Relaxed structures from a DFT study of these cases:
- an O vacancy with added S near the interface of amorphous Al2O3 on amorphous InGaZnO4
- an O vacancy near the interface of amorphous Al2O3 on amorphous InGaZnO4

They can include metastable forms and reference structures, such as a clean host or a free molecule. Learned potentials proposed many of the starting structures, and made any amorphous part.

A periodic cell (Al52Ga20In20O157SZn20, charge +1, net moment 1 μB), relaxed in r2SCAN:
270
Lattice="11 0 0 0 11 0 0 0 25.6374" pbc="T T T"
O 7.576 9.485 0.218
Ga 8.29 3.756 0.293
O 0.28 9.937 0.256
In 2.573 3.964 0.459
Zn 6.941 0.258 0.647
Zn 3.555 0.54 0.654
O 5.707 7.204 0.669
O 8.964 5.345 1.05
Ga 5.686 5.315 1.058
In 10.94 6.16 1.145
In 3.563 7.515 1.076
O 1.378 7.73 1.143
In 9.411 9.092 1.051
O 5.868 3.249 1.167
O 3.836 5.392 1.3
O 3.122 2.23 1.604
O 9.066 2.691 1.618
Zn 10.968 2.923 1.63
O 3.318 9.816 1.558
O 0.41 1.005 1.746
Zn 1.45 9.64 1.872
O 0.909 4.501 2.178
O 5.797 0.282 2.305
O 8.79 10.618 2.442
Ga 5.769 2.106 2.534
O 9.634 7.545 2.553
O 6.387 5.588 2.864
Zn 8.441 5.806 2.892
Ga 10.358 0.326 3.072
O 4.245 7.714 3.088
Ga 2.839 2.054 3.385
In 4.224 9.901 3.449
Zn 8.807 2.905 3.511
O 0.373 9.756 3.522
O 7.14 2.041 3.799
O 1.059 6.747 3.779
O 4.601 2.684 3.889
Zn 5.01 4.686 3.978
Ga 1.329 4.897 3.953
Ga 10.724 8.007 3.997
O 2.88 0.395 4.088
In 7.365 10.874 4.083
O 9.293 4.589 4.243
In 6 7.366 4.235
O 1.644 3.015 4.345
Zn 2.885 7.144 4.35
O 5.967 9.412 4.43
O 10.075 1.478 4.49
O 3.215 5.187 4.538
O 7.825 6.955 5.086
O 2.865 8.939 5.087
Zn 1.57 10.365 5.07
Ga 5.821 2.371 5.414
O 8.721 9.996 5.445
O 6.298 4.165 5.464
Zn 0.098 2.898 5.628
O 10.57 8.048 5.803
O 6.592 0.811 5.925
O 0.8 4.828 5.869
In 8.181 5.059 5.929
O 4.853 7.049 6.033
In 2.756 3.982 6.287
In 9.7 0.483 6.45
O 4.308 2.453 6.647
In 8.63 8.225 6.65
Zn 0.266 6.461 6.688
O 0.66 10.663 6.734
In 3.687 8.511 6.926
O 1.546 2.4 7.121
O 9.717 2.56 7.067
Zn 2.967 1.106 7.443
O 9.392 6.145 7.385
O 4.1 10.498 7.477
Zn 5.104 6.042 7.574
O 1.692 7.645 7.572
In 6.311 10.774 7.682
O 6.974 8.74 7.839
O 3.78 4.711 7.919
Ga 0.703 9.231 7.883
O 8.425 0.286 8.154
S 6.923 4.656 8.247
Ga 4.925 3.222 8.294
O 6.149 1.787 8.576
In 8.186 2.397 8.608
O 10.021 8.919 8.629
In 0.317 2.859 8.769
O 4.184 8.296 9.021
Zn 8.98 5.473 9.185
O 1.841 9.583 9.382
Ga 3.826 10.15 9.445
O 3.26 1.033 9.468
O 5.628 6.135 9.507
Zn 2.186 7.494 9.53
O 10.916 0.975 9.561
O 9.556 3.688 9.659
In 6.32 8.178 9.751
O 5.709 10.349 9.885
O 1.756 3.704 9.956
In 9.299 10.825 10.014
O 4.695 3.339 10.158
Ga 9.991 7.84 10.185
Zn 1.514 0.252 10.294
O 0.375 6.674 10.26
O 8.297 7.014 10.26
Zn 6.04 1.31 10.502
O 8.055 1.452 10.619
Ga 4.493 5.096 10.773
O 3.118 6.452 10.841
Ga 3.033 2.618 10.854
O 9.804 9.313 11.324
In 1.307 5.137 11.524
O 2.11 1.304 11.755
In 9.19 2.784 11.795
O 3.418 9.417 11.776
Zn 7.503 6.243 12.012
Ga 4.216 7.529 12.01
O 5.907 8.469 11.974
O 3.232 4.126 12.101
O 5.206 1.248 12.218
O 5.401 5.945 12.193
O 10.908 3.746 12.287
O 8.067 4.48 12.366
Zn 5.073 10.342 12.373
O 10.124 1.059 12.806
Ga 0.939 1.252 13.116
Ga 9.825 8.883 13.128
O 8.306 7.724 13.213
O 0.592 8.242 13.33
Ga 2.325 9.173 13.324
O 3.252 7.443 13.535
Zn 4.279 4.774 13.578
O 0.968 5.515 13.644
Ga 5.95 2.007 13.687
O 7.812 2.173 13.78
Ga 6.711 8.43 13.79
O 5.876 3.796 14.037
O 1.5 10.726 13.972
Al 0.105 4.031 14.072
Al 7.744 4.056 14.057
O 6.285 10.199 14.053
O 1.069 2.573 14.319
Al 0.768 6.959 14.559
O 9.512 9.895 14.601
In 9.308 1.02 14.812
O 9.46 3.906 14.817
O 7.451 5.589 15.015
O 3.197 9.3 15.11
O 5.768 7.63 15.241
O 4.135 5.732 15.332
O 5.321 1.441 15.375
Al 3.673 7.563 15.353
O 10.26 7.193 15.457
Al 1.994 10.439 15.708
Al 6.19 10.927 15.673
O 3.099 3.448 15.806
O 2 6.84 15.777
Al 5.837 5.733 15.853
Al 8.714 6.45 15.959
Al 9.899 8.918 16.04
Al 1.425 2.55 16.081
O 0.677 4.295 16.09
Al 2.447 5.092 16.092
O 7.832 0.299 16.227
O 2.262 1.029 16.312
O 10.54 1.901 16.409
Al 4.615 2.778 16.405
O 8.267 8.184 16.364
O 0.504 9.637 16.389
Al 9.826 3.594 16.652
O 5.755 4.124 16.77
O 5.572 9.744 16.804
Al 6.587 8.228 16.952
O 8.082 2.821 17.208
O 8.935 5.165 17.175
O 3.974 7.68 17.297
O 6.631 6.407 17.393
Al 7.293 4.34 17.618
O 2.747 10.176 17.682
Al 7.907 1.168 17.771
Al 4.217 9.324 17.848
O 4.302 1.962 17.925
O 2.536 5.231 17.86
Al 2.644 1.079 18.149
O 1.542 2.606 18.055
Al 0.998 9.59 18.112
Al 2.752 6.895 18.346
O 10.316 3.524 18.487
O 6.493 0.556 18.642
Al 1.164 4.33 18.64
O 1.394 7.96 18.595
O 10.207 9.104 18.583
O 9.34 0.828 18.743
Al 10.897 1.814 18.668
O 6.802 8.529 18.723
O 0.891 0.231 18.828
O 0.122 5.763 18.883
Al 9.467 5.058 19.225
Al 7.225 6.803 19.156
O 7.489 4.745 19.329
Al 10.704 7.45 19.298
O 8.957 6.841 19.357
Al 5.126 1.533 19.468
O 4.573 9.358 19.629
Al 9.483 10.319 19.659
Al 6.398 9.99 19.796
O 3.349 0.903 19.883
O 3.483 6.755 19.953
O 1.886 4.266 20.344
O 5.999 2.819 20.447
O 5.971 6.407 20.354
O 0.456 1.939 20.451
O 8.001 10.22 20.524
Al 0.984 0.22 20.722
Al 6.167 4.638 20.78
Al 4.862 7.778 20.751
O 2.074 9.776 20.845
O 5.575 0.369 20.878
Al 3.768 10.485 20.947
O 9.794 4.713 20.95
O 0.117 7.487 21.024
Al 2.964 5.493 21.062
O 10.454 10.391 21.085
Al 1.312 3.022 21.479
O 6.217 8.798 21.462
O 4.394 4.591 21.629
Al 6.608 1.673 21.809
Al 0.076 5.793 21.83
Al 1.675 8.191 21.779
O 3.627 8.272 22.009
Al 7.604 9.635 22.143
O 8.275 2.35 22.239
O 1.848 6.3 22.166
O 7.199 4.869 22.294
Al 8.877 4.2 22.385
O 1.007 0.494 22.533
O 2.708 2.471 22.489
O 0.464 3.998 22.645
O 3.873 10.949 22.757
Al 4.157 3.385 22.902
Al 10.618 10.261 22.873
O 7 0.12 23.016
O 9.072 9.093 22.993
O 5.625 2.417 23.117
O 9.799 5.947 23.103
Al 2.478 0.875 23.303
O 0.78 8.886 23.282
O 5.033 6.46 23.609
Al 4.145 7.926 23.639
Al 6.586 5.774 23.697
Al 5.356 10.843 23.736
Al 9.284 7.475 23.761
Al 8.705 1.725 23.859
O 10.006 0.547 24.19
O 9.316 3.548 24.196
O 7.584 7.178 24.191
Al 0.095 3.959 24.33
O 5.359 9.141 24.256
O 4.069 3.498 24.669
O 2.826 8.054 24.77
O 2.145 0.559 24.962
Al 5.72 2.668 25.005
Al 1.049 8.422 25.019
O 6.69 4.618 25.081
O 5.2 0.834 25.216
O 7.509 1.967 25.174
O 0.997 5.173 25.208
O 10.27 7.686 25.229
Al 6.557 8.229 25.198
O 0.586 2.605 25.351
Al 0.445 0.766 25.507

A periodic cell (Al52Ga20In20O157SZn20, charge +1, net moment 1 μB), relaxed in r2SCAN:
270
Lattice="11 0 0 0 11 0 0 0 25.6374" pbc="T T T"
Ga 8.315 3.712 0.247
O 7.536 9.47 0.222
O 0.294 9.916 0.267
In 2.55 3.902 0.497
O 5.653 7.146 0.645
Zn 6.975 0.265 0.718
Zn 3.547 0.471 0.665
O 9.026 5.316 0.923
Ga 5.747 5.261 1.042
In 9.395 9.116 1.004
O 5.834 3.202 1.147
In 10.976 6.138 1.142
In 3.566 7.477 1.121
O 1.399 7.71 1.157
O 3.893 5.242 1.538
O 3.018 2.136 1.592
O 9.011 2.659 1.622
Zn 10.91 2.914 1.615
O 3.338 9.761 1.631
O 0.37 0.989 1.755
Zn 1.44 9.624 1.891
O 0.941 4.45 2.137
O 5.846 0.316 2.393
O 8.725 10.649 2.42
O 9.534 7.585 2.474
Ga 5.716 2.144 2.577
Zn 8.421 5.83 2.725
O 6.439 5.532 2.821
Ga 10.294 0.335 3.076
O 4.189 7.545 3.155
Ga 2.683 1.965 3.374
Zn 8.773 2.913 3.527
Zn 4.418 4.741 3.489
O 0.298 9.736 3.509
In 4.226 9.791 3.539
O 0.827 6.713 3.68
O 4.41 2.675 3.802
O 7.024 2.274 3.9
O 9.605 4.628 3.864
Ga 0.919 4.839 3.999
Ga 10.545 8.014 3.975
O 2.822 0.312 4.116
In 7.296 10.88 4.093
O 1.497 2.98 4.335
Zn 2.634 7.138 4.252
In 6.045 7.147 4.278
O 6.039 9.236 4.323
O 9.995 1.471 4.502
O 2.832 5.222 4.611
O 8.029 6.914 4.99
Zn 1.522 10.185 5.04
O 2.877 8.826 5.133
Ga 5.673 2.451 5.408
O 5.308 4.36 5.353
O 8.717 10.041 5.436
O 6.401 0.782 5.827
Zn 0.244 2.77 5.771
In 9.115 5.244 5.785
O 10.585 8.104 5.8
O 0.322 4.932 5.915
O 5.054 6.936 6.13
In 3.026 4.021 6.3
In 9.731 0.478 6.476
O 4.197 2.26 6.649
In 8.59 8.264 6.61
S 7.251 4.004 6.769
O 0.828 10.782 6.764
Zn 0.365 6.641 6.877
In 3.858 8.353 6.932
Zn 2.752 0.952 7.16
O 9.885 2.493 7.155
O 1.629 2.674 7.216
Zn 5.571 5.549 7.325
O 4.103 10.398 7.362
O 9.382 6.402 7.572
O 1.755 7.75 7.66
In 6.311 10.845 7.655
O 6.997 8.824 7.807
Ga 0.84 9.376 7.991
O 8.418 0.347 8.147
O 4.047 4.534 8.085
In 8.145 2.447 8.563
Ga 4.436 2.707 8.597
O 6.103 1.863 8.706
O 10.157 9.108 8.713
In 0.255 3.101 8.83
O 4.256 8.283 9.049
Zn 8.379 5.588 9.101
O 3.348 1.173 9.154
O 6.202 5.98 9.207
Ga 3.897 10.194 9.292
O 1.989 9.783 9.42
O 10.966 1.17 9.599
O 9.307 3.901 9.563
Zn 2.306 7.59 9.622
In 6.36 8.159 9.697
O 5.718 10.377 9.82
O 1.684 3.937 10.041
In 9.415 10.907 10.024
Zn 1.677 0.569 10.152
Ga 10.035 7.927 10.21
Ga 4.807 5.269 10.291
O 8.336 7.164 10.308
O 4.565 3.418 10.409
O 0.538 6.935 10.401
Zn 6.14 1.224 10.591
O 8.11 1.484 10.594
O 3.32 6.388 10.714
Ga 2.897 3.053 11.219
O 9.826 9.389 11.376
In 1.192 5.335 11.646
O 2.217 1.441 11.731
In 9.178 2.806 11.807
O 3.434 9.349 11.797
O 5.524 5.921 11.964
Zn 7.604 6.31 12.047
Ga 4.29 7.492 11.957
O 5.951 8.483 11.97
O 5.238 1.206 12.25
O 10.95 3.67 12.267
O 8.152 4.541 12.407
Zn 5.024 10.313 12.438
O 2.845 4.284 12.557
O 10.136 1.036 12.784
Ga 0.959 1.262 13.049
Ga 9.848 8.978 13.184
O 8.357 7.77 13.27
Ga 2.329 9.099 13.3
Zn 4.392 4.922 13.417
O 0.588 8.275 13.437
O 3.314 7.34 13.479
Ga 5.948 2.039 13.688
O 7.809 2.179 13.734
O 0.546 5.628 13.658
Ga 6.739 8.446 13.802
O 1.583 10.743 13.877
O 5.896 3.845 14.003
Al 0.069 3.994 14.078
Al 7.767 4.067 14.065
O 6.28 10.197 14.074
O 1.002 2.511 14.343
Al 0.658 6.993 14.681
O 9.534 9.939 14.692
In 9.331 1.064 14.814
O 9.444 3.78 14.854
O 7.495 5.592 15.035
O 3.176 9.238 15.072
O 5.761 7.611 15.224
O 4.162 5.699 15.335
Al 3.69 7.513 15.313
O 5.336 1.456 15.37
Al 2.002 10.444 15.617
O 2.02 6.782 15.727
O 10.247 7.25 15.682
Al 6.2 10.936 15.679
O 3.097 3.408 15.827
Al 5.857 5.695 15.831
Al 1.438 2.524 16.085
O 0.688 4.272 16.076
Al 2.484 5.056 16.078
Al 8.67 6.503 16.06
O 7.833 0.331 16.229
Al 9.874 8.984 16.195
O 2.282 0.999 16.299
Al 4.619 2.766 16.409
O 8.199 8.246 16.368
O 0.555 9.656 16.356
O 10.56 1.872 16.49
Al 9.838 3.574 16.676
O 5.774 4.1 16.765
O 5.558 9.752 16.8
Al 6.533 8.218 16.942
O 8.944 5.145 17.198
O 8.095 2.81 17.254
O 3.985 7.67 17.294
O 6.662 6.388 17.374
Al 7.298 4.324 17.63
O 2.785 10.179 17.711
Al 7.907 1.157 17.788
O 4.323 1.943 17.926
O 2.543 5.218 17.851
Al 4.231 9.309 17.864
Al 2.668 1.061 18.139
O 1.566 2.581 18.055
Al 1.053 9.594 18.061
Al 2.757 6.881 18.334
O 10.178 9.095 18.447
O 10.343 3.516 18.5
Al 10.904 1.786 18.624
Al 1.176 4.307 18.633
O 1.395 7.96 18.569
O 6.498 0.532 18.658
O 6.754 8.499 18.723
O 0.887 0.199 18.82
O 9.339 0.807 18.752
O 0.14 5.752 18.882
Al 9.477 5.052 19.205
Al 7.219 6.786 19.154
O 7.48 4.748 19.337
O 8.961 6.844 19.322
Al 10.715 7.44 19.254
Al 5.132 1.52 19.472
Al 9.494 10.282 19.624
O 4.573 9.347 19.651
Al 6.399 9.969 19.801
O 3.358 0.902 19.89
O 3.476 6.744 19.948
O 1.896 4.239 20.336
O 0.459 1.911 20.436
O 5.967 6.394 20.364
O 5.993 2.808 20.455
O 8.018 10.159 20.508
Al 0.987 0.196 20.704
Al 6.164 4.626 20.785
Al 4.858 7.766 20.756
O 2.093 9.763 20.85
O 5.585 0.356 20.89
O 9.78 4.715 20.936
Al 3.775 10.487 20.948
O 0.117 7.488 20.989
Al 2.96 5.475 21.053
O 10.471 10.33 21.052
Al 1.311 2.995 21.466
O 6.213 8.782 21.48
O 4.387 4.577 21.64
Al 6.593 1.661 21.815
Al 0.063 5.787 21.804
Al 1.682 8.172 21.764
O 3.621 8.224 22.023
O 1.83 6.279 22.147
Al 7.614 9.61 22.139
O 8.266 2.318 22.224
O 7.206 4.841 22.297
Al 8.885 4.163 22.37
O 0.998 0.47 22.521
O 2.697 2.454 22.508
O 0.447 3.973 22.622
O 3.879 10.929 22.765
Al 4.141 3.379 22.922
Al 10.627 10.224 22.852
O 7.01 0.097 23.025
O 9.081 9.063 22.99
O 5.603 2.391 23.133
O 9.809 5.93 23.1
Al 2.47 0.844 23.299
O 0.802 8.864 23.278
O 5.043 6.421 23.621
Al 4.143 7.88 23.647
Al 6.601 5.749 23.696
Al 5.362 10.809 23.749
Al 8.692 1.671 23.838
Al 9.29 7.448 23.77
O 10.001 0.502 24.186
O 9.323 3.506 24.167
O 7.588 7.157 24.211
Al 0.104 3.945 24.313
O 5.343 9.106 24.262
O 4.064 3.503 24.696
O 2.837 7.995 24.798
O 2.14 0.519 24.961
Al 5.703 2.614 25.013
Al 1.061 8.398 25.016
O 6.708 4.595 25.084
O 5.198 0.788 25.243
O 7.505 1.937 25.159
O 1.042 5.145 25.19
O 10.296 7.675 25.221
Al 6.536 8.199 25.204
O 0.565 2.58 25.342
Al 0.44 0.747 25.506

A periodic cell (Al52Ga20In20O157SZn20, charge +1, net moment 1 μB), relaxed in r2SCAN:
270
Lattice="11 0 0 0 11 0 0 0 25.6374" pbc="T T T"
Ga 8.303 3.708 0.245
O 7.55 9.523 0.245
O 0.347 9.894 0.2
In 2.506 3.872 0.45
O 5.717 7.182 0.661
Zn 7.039 0.348 0.759
Zn 3.569 0.609 0.765
Ga 5.688 5.261 0.906
In 9.436 9.106 0.951
O 5.869 3.23 1.144
O 8.993 5.27 1.072
In 3.604 7.525 1.059
O 1.44 7.71 1.129
O 3.812 5.318 1.291
In 0.003 6.139 1.252
O 9.076 2.571 1.519
Zn 0 2.85 1.583
O 0.428 0.928 1.698
O 3.085 2.249 1.749
O 3.42 9.844 1.651
Zn 1.513 9.607 1.823
O 0.964 4.389 2.169
O 6.238 0.662 2.539
O 9.617 7.605 2.451
O 8.855 10.531 2.453
Zn 8.263 5.965 2.657
Ga 6.1 2.494 2.77
O 6.142 5.399 2.753
Ga 10.451 0.179 3.047
O 4.136 7.573 3.106
Zn 4.27 4.813 3.197
Zn 9.142 2.712 3.406
O 0.456 9.636 3.528
Ga 2.904 2.071 3.56
O 0.837 6.642 3.623
In 4.205 9.752 3.598
O 4.669 2.861 3.972
Ga 0.956 4.792 4.045
Ga 10.591 7.943 4.011
O 7.334 2.94 4.082
In 7.391 10.737 4.074
O 2.968 0.361 4.191
In 5.946 7.079 4.202
O 6.063 9.174 4.249
O 10.021 4.221 4.286
Zn 2.616 7.107 4.263
O 10.156 1.317 4.432
O 1.664 2.991 4.544
O 3.025 5.233 4.537
O 7.91 6.411 4.468
Zn 1.619 10.228 5.047
O 2.916 8.791 5.149
In 8.213 4.489 5.411
O 8.764 10.037 5.479
Ga 5.619 2.462 5.635
O 6.435 0.815 5.717
Zn 0.023 3.137 5.829
O 10.56 8.001 5.836
O 0.861 5.046 6.039
O 5.117 6.801 6.13
In 9.747 0.626 6.409
In 2.717 4.104 6.364
O 3.98 2.321 6.598
O 6.55 3.796 6.601
O 9.299 2.727 6.706
O 0.824 10.82 6.728
In 8.723 8.452 6.83
In 3.911 8.272 6.946
Zn 0.33 6.57 7.017
Zn 2.503 1.058 7.182
S 8.563 6.03 7.32
O 4.115 10.383 7.306
O 1.249 2.681 7.352
Zn 5.649 5.442 7.411
In 6.252 10.866 7.601
O 1.834 7.807 7.663
O 6.973 8.905 7.869
Ga 0.866 9.377 7.929
O 8.4 0.425 8.045
O 3.968 4.55 7.992
In 7.932 2.534 8.302
Ga 4.322 2.771 8.547
O 5.989 1.881 8.594
O 10.122 9.094 8.556
O 10.49 6.222 8.78
O 3.252 1.239 9.083
In 0.14 3.326 9.059
O 4.253 8.309 9.067
Ga 3.845 10.254 9.209
O 6.126 5.91 9.315
O 1.953 9.886 9.377
O 10.829 1.275 9.536
Zn 8.198 5.466 9.504
O 9.079 3.732 9.573
Zn 2.337 7.673 9.657
In 6.33 8.188 9.746
O 5.615 10.448 9.827
In 9.33 10.912 9.939
Ga 10.093 7.753 10.031
Zn 1.547 0.664 10.072
O 1.764 4.006 10.073
O 4.561 3.406 10.384
O 8.282 7.201 10.381
Ga 4.798 5.255 10.451
Zn 6.051 1.268 10.561
O 7.984 1.391 10.577
O 0.725 7.239 10.742
O 3.339 6.409 10.754
Ga 2.912 3.026 11.242
O 9.828 9.348 11.205
O 2.147 1.438 11.694
In 9.058 2.74 11.739
In 1.337 5.446 11.655
O 3.374 9.343 11.851
O 10.832 3.769 12.034
Ga 4.258 7.53 12.017
O 5.905 8.529 11.97
O 5.506 5.956 12.084
Zn 7.566 6.345 12.146
O 5.153 1.262 12.251
O 8.081 4.528 12.36
Zn 4.955 10.361 12.408
O 2.896 4.269 12.559
O 10.14 1.12 12.777
Ga 9.832 8.962 13.01
Ga 0.963 1.273 13.085
O 8.317 7.806 13.258
Ga 2.259 9.097 13.329
Zn 4.372 4.937 13.506
O 3.255 7.312 13.512
O 0.538 8.268 13.481
Ga 5.915 2.042 13.693
O 7.784 2.188 13.72
O 0.6 5.569 13.667
Al 10.942 3.974 13.801
Ga 6.711 8.504 13.804
O 1.528 10.758 13.923
O 5.881 3.842 14.03
Al 7.742 4.08 14.048
O 6.226 10.246 14.064
O 1.001 2.653 14.278
O 9.495 9.945 14.516
Al 0.63 6.947 14.68
In 9.294 1.054 14.782
O 9.457 3.851 14.792
O 7.468 5.61 15.012
O 3.099 9.226 15.092
O 5.741 7.648 15.219
Al 3.649 7.516 15.336
O 5.327 1.48 15.39
O 4.154 5.716 15.379
O 10.192 7.216 15.631
Al 1.947 10.437 15.675
Al 6.175 10.956 15.685
O 3.074 3.415 15.829
O 1.98 6.763 15.751
Al 5.853 5.718 15.853
Al 9.829 8.978 15.973
Al 1.385 2.541 16.064
Al 2.476 5.058 16.123
Al 8.616 6.503 16.088
O 7.834 0.281 16.216
O 2.236 1.02 16.287
O 8.189 8.291 16.331
O 10.536 1.882 16.357
Al 4.597 2.783 16.427
O 0.702 4.265 16.385
O 0.44 9.677 16.378
Al 9.859 3.575 16.649
O 5.761 4.12 16.792
O 5.52 9.779 16.806
Al 6.526 8.264 16.934
O 8.086 2.764 17.188
O 8.916 5.113 17.18
O 6.697 6.438 17.344
O 3.973 7.684 17.293
Al 7.308 4.257 17.626
O 2.711 10.171 17.669
Al 7.926 1.126 17.772
O 4.295 1.935 17.93
O 2.61 5.222 17.885
Al 4.18 9.33 17.855
Al 2.628 1.054 18.147
O 1.527 2.535 18.108
Al 0.957 9.579 18.096
Al 2.76 6.889 18.346
O 10.278 3.47 18.516
Al 1.138 4.317 18.489
O 1.389 7.947 18.561
O 10.203 9.082 18.619
O 6.502 0.537 18.651
O 6.774 8.521 18.715
O 9.347 0.803 18.764
Al 10.905 1.795 18.753
O 0.108 5.74 18.841
O 0.873 0.19 18.879
Al 7.219 6.797 19.133
Al 9.468 5.025 19.21
O 7.469 4.713 19.322
O 8.948 6.812 19.332
Al 10.704 7.421 19.271
Al 5.119 1.504 19.47
O 4.569 9.348 19.633
Al 9.499 10.298 19.685
Al 6.403 9.976 19.794
O 3.355 0.867 19.892
O 3.474 6.763 19.959
O 1.862 4.263 20.299
O 5.962 6.387 20.327
O 0.451 1.892 20.525
O 5.98 2.794 20.458
O 8.005 10.192 20.534
Al 4.865 7.765 20.734
Al 0.995 0.177 20.764
Al 6.16 4.618 20.757
O 5.584 0.342 20.888
O 9.792 4.689 20.94
O 2.087 9.742 20.869
Al 2.956 5.463 21.024
O 0.128 7.443 20.998
Al 3.778 10.458 20.967
O 10.454 10.367 21.123
Al 1.337 3.031 21.453
O 6.227 8.764 21.469
O 4.389 4.574 21.629
Al 6.592 1.648 21.809
Al 0.089 5.757 21.806
Al 1.688 8.144 21.763
O 3.648 8.252 22.009
O 8.262 2.326 22.225
O 1.864 6.273 22.158
Al 7.609 9.61 22.151
O 7.204 4.854 22.268
Al 8.873 4.165 22.36
O 2.712 2.45 22.49
O 1.037 0.412 22.596
O 0.493 3.997 22.635
O 3.904 10.931 22.785
Al 4.157 3.372 22.912
Al 10.633 10.204 22.894
O 7.019 0.103 23.038
O 9.076 9.062 23.014
O 5.604 2.365 23.139
O 9.812 5.909 23.098
Al 2.51 0.859 23.325
O 0.779 8.801 23.271
O 5.049 6.426 23.637
Al 4.177 7.903 23.624
Al 6.618 5.777 23.661
Al 8.693 1.669 23.83
Al 9.316 7.438 23.76
Al 5.377 10.828 23.785
O 10.005 0.508 24.203
O 9.326 3.514 24.173
O 7.608 7.17 24.21
Al 0.089 3.975 24.31
O 5.379 9.114 24.254
O 4.067 3.463 24.695
O 2.865 8.037 24.765
O 2.216 0.588 25.006
Al 5.704 2.586 25.024
O 6.73 4.614 25.037
Al 1.073 8.348 24.996
O 7.507 1.959 25.143
O 0.974 5.171 25.233
O 10.298 7.635 25.233
Al 6.578 8.236 25.207
O 5.225 0.782 25.3
O 0.616 2.591 25.307
Al 0.481 0.733 25.465
